Relaxed surfaces of BaCl2 (I41/amd)

Miller indices refer to the conventional cell with roughly a = 5.9 Å, c = 14.9 Å. A slab's termination, or an adsorbate's site, needn't be the most stable one. Unless it was free, the lattice is the bulk crystal's, which may come from another functional.

A (101) slab (6 Ba and 12 Cl atoms), relaxed in r2SCAN+rVV10:
18
Lattice="5.9265 0 0 -2.9633 8.1395 0 0 0 30.4648" pbc="T T F"
Cl 2.963 3.594 8.01
Cl 0 7.009 9.136
Ba 2.963 6.232 9.281
Cl 0 0.992 10.291
Ba 2.963 1.745 10.331
Cl 2.963 4.526 11.727
Cl 2.963 1.06 13.337
Ba 2.963 3.803 14.699
Cl 0 4.429 14.895
Cl 2.963 6.75 15.569
Ba 0 7.376 15.765
Cl 2.963 1.979 17.128
Cl 0 6.653 18.738
Ba 2.963 1.295 20.133
Cl 0 2.047 20.174
Ba 0 4.947 21.184
Cl 2.963 4.17 21.329
Cl 0 7.585 22.455

A (100) slab (10 Ba and 20 Cl atoms), relaxed in r2SCAN+rVV10:
30
Lattice="5.9265 0 0 0 15.1619 0 0 0 27.6531" pbc="T T F"
Cl 2.963 0.728 7.585
Cl 0 3.063 7.585
Cl 2.963 6.742 7.927
Cl 0 12.21 7.927
Ba 2.963 3.848 7.966
Ba 0 15.104 7.966
Ba 2.963 7.577 10.821
Ba 0 11.376 10.821
Cl 2.963 4.4 10.86
Cl 0 8.291 10.936
Cl 2.963 10.662 10.936
Cl 0 14.553 10.86
Ba 0 0.005 13.827
Cl 2.963 0.703 13.827
Cl 0 3.088 13.827
Ba 2.963 3.786 13.827
Cl 2.963 6.829 13.827
Cl 0 12.123 13.827
Cl 0 8.291 16.717
Cl 2.963 10.662 16.717
Cl 2.963 4.4 16.793
Ba 2.963 7.577 16.832
Ba 0 11.376 16.832
Cl 0 14.553 16.793
Ba 2.963 3.848 19.687
Cl 2.963 6.742 19.726
Cl 0 12.21 19.726
Ba 0 15.104 19.687
Cl 2.963 0.728 20.068
Cl 0 3.063 20.068

A (213) slab (10 Ba and 20 Cl atoms), relaxed in r2SCAN+rVV10:
30
Lattice="8.6621 0 0 2.0274 13.0961 0 0 0 28.64" pbc="T T F"
Cl 4.106 11.505 8.066
Cl 6.372 0.244 8.631
Ba 6.653 11.127 9.515
Ba 2.323 12.86 9.983
Cl 2.073 6.206 10.379
Cl 6.462 8.22 10.546
Cl 9.278 10.692 11.156
Cl 4.96 12.418 11.619
Ba 4.633 6.124 11.802
Ba 9.069 7.849 12.208
Cl 8.706 1.592 12.442
Cl 4.237 3.381 13.112
Cl 7.338 5.522 13.114
Cl 3.134 7.881 13.691
Ba 2.57 1.016 14.098
Ba 6.921 2.879 14.542
Cl 8.384 9.11 14.949
Cl 5.253 0.514 15.528
Cl 4.181 11.469 15.526
Cl 0.784 2.302 16.198
Ba 2.449 9.142 16.432
Ba 6.886 10.866 16.838
Cl 6.558 4.573 17.021
Cl 2.24 6.299 17.484
Cl 5.056 8.771 18.094
Cl 9.445 10.785 18.261
Ba 9.195 4.131 18.657
Ba 4.865 5.864 19.125
Cl 3.119 3.651 20.009
Cl 7.412 5.486 20.574

A (001) slab (4 Ba and 8 Cl atoms), relaxed in r2SCAN+rVV10:
12
Lattice="5.9265 0 0 0 5.9265 0 0 0 28.5853" pbc="T T F"
Cl 0 2.963 7.954
Ba 2.963 2.963 8.631
Cl 2.963 0 9.308
Cl 2.963 2.963 11.666
Ba 2.963 0 12.389
Cl 0 0 13.115
Cl 2.963 0 15.471
Ba 0 0 16.196
Cl 0 2.963 16.92
Cl 0 0 19.277
Ba 0 2.963 19.955
Cl 2.963 2.963 20.632
